Relaxed surfaces of LaNi2P2 (I4/mmm)

Miller indices refer to the conventional cell with roughly a = 4.0 Å, c = 9.6 Å. A slab's termination, or an adsorbate's site, needn't be the most stable one. Unless it was free, the lattice is the bulk crystal's, which may come from another functional.

A (103) slab with C added as an adsorbate (CLa6Ni12P12), relaxed in RPBE with the first 16 atoms held:
31
Lattice="7.931 0 0 -1.9827 7.9096 0 0 0 22.1744" pbc="T T F"
Ni 1.983 1.727 7
Ni 5.949 1.727 7
P 0.001 7.344 7.069
P 3.966 7.344 7.069
P 0.001 2.663 7.227
P 3.966 2.663 7.227
La 1.983 5.064 7.276
La 5.949 5.064 7.276
Ni 0.001 0.321 7.759
Ni 3.966 0.321 7.759
Ni 0 6.642 9.28
Ni 3.965 6.642 9.28
P 0 4.371 9.656
P 3.966 4.371 9.656
La 1.983 1.945 9.837
La 5.948 1.945 9.837
P 5.947 7.418 9.991
P 1.984 7.461 10.004
Ni 1.983 5.173 10.398
Ni 5.947 5.15 10.441
Ni 3.993 3.678 11.845
Ni -0.031 3.669 11.85
P 3.978 1.415 12.437
P -0.019 1.398 12.553
P 1.98 4.495 12.619
La 0.018 6.899 12.57
La 3.938 6.892 12.561
Ni 1.981 2.291 12.688
P 5.947 4.591 12.661
Ni 5.941 2.34 12.758
C 1.974 5.861 13.617

A (103) slab with C added as an adsorbate (CLa6Ni12P12), relaxed in RPBE with the first 16 atoms held:
31
Lattice="7.931 0 0 -1.9827 7.9096 0 0 0 22.1744" pbc="T T F"
Ni 1.983 1.727 7
Ni 5.949 1.727 7
P 0.001 7.344 7.069
P 3.966 7.344 7.069
P 0.001 2.663 7.227
P 3.966 2.663 7.227
La 1.983 5.064 7.276
La 5.949 5.064 7.276
Ni 0.001 0.321 7.759
Ni 3.966 0.321 7.759
Ni 0 6.642 9.28
Ni 3.965 6.642 9.28
P 0 4.371 9.656
P 3.966 4.371 9.656
La 1.983 1.945 9.837
La 5.948 1.945 9.837
P 5.944 7.426 9.982
P 1.971 7.459 10.006
Ni 5.933 5.149 10.44
Ni 1.96 5.205 10.37
Ni 4.185 3.59 11.839
Ni 0.109 3.745 11.962
P 4.097 1.264 12.29
La 3.962 6.739 12.415
La -0.12 6.94 12.432
P 2.077 4.57 12.568
Ni 6.191 2.097 12.734
P 6.052 4.488 12.666
C 7.51 0.633 12.798
Ni 2.303 2.398 12.807
P 0.385 1.924 13.596

A (103) slab with CH3 added as an adsorbate (CH3La6Ni12P12), relaxed in RPBE with the first 16 atoms held:
34
Lattice="7.931 0 0 -1.9827 7.9096 0 0 0 22.1744" pbc="T T F"
Ni 1.983 1.727 7
Ni 5.949 1.727 7
P 0.001 7.344 7.069
P 3.966 7.344 7.069
P 0.001 2.663 7.227
P 3.966 2.663 7.227
La 1.983 5.064 7.276
La 5.949 5.064 7.276
Ni 0.001 0.321 7.759
Ni 3.966 0.321 7.759
Ni 0 6.642 9.28
Ni 3.965 6.642 9.28
P 0 4.371 9.656
P 3.966 4.371 9.656
La 1.983 1.945 9.837
La 5.948 1.945 9.837
P 1.985 7.412 10.004
P 5.947 7.438 10.032
Ni 1.989 5.151 10.421
Ni 5.939 5.155 10.417
Ni 3.971 3.659 11.885
Ni 0.012 3.684 11.965
P 3.972 1.325 12.353
La -0.026 6.842 12.383
La 4 6.838 12.399
P 5.956 4.54 12.635
P 1.991 4.561 12.645
Ni 1.995 2.273 12.678
Ni 5.954 2.262 12.672
P 0.01 1.389 13.218
C 0.009 1.717 15.102
H -0.017 2.794 15.307
H 0.914 1.295 15.562
H 7.061 1.251 15.568

A (103) slab with CH3 added as an adsorbate (CH3La6Ni12P12), relaxed in RPBE with the first 16 atoms held:
34
Lattice="7.931 0 0 -1.9827 7.9096 0 0 0 22.1744" pbc="T T F"
Ni 1.983 1.727 7
Ni 5.949 1.727 7
P 0.001 7.344 7.069
P 3.966 7.344 7.069
P 0.001 2.663 7.227
P 3.966 2.663 7.227
La 1.983 5.064 7.276
La 5.949 5.064 7.276
Ni 0.001 0.321 7.759
Ni 3.966 0.321 7.759
Ni 0 6.642 9.28
Ni 3.965 6.642 9.28
P 0 4.371 9.656
P 3.966 4.371 9.656
La 1.983 1.945 9.837
La 5.948 1.945 9.837
P 1.984 7.446 10.019
P 5.948 7.431 10.002
Ni 5.946 5.145 10.402
Ni 1.984 5.186 10.487
Ni -0.004 3.565 11.922
Ni 3.978 3.576 11.914
P 3.982 1.199 12.45
La -0.051 6.79 12.354
La 4.021 6.796 12.359
P -0.008 1.223 12.492
P 1.987 4.343 12.641
P 5.952 4.473 12.637
Ni 1.994 2.109 12.652
Ni 5.946 2.169 12.663
C 1.976 5.161 14.387
H 2.023 6.274 14.415
H 1.06 4.859 14.913
H 2.836 4.782 14.955
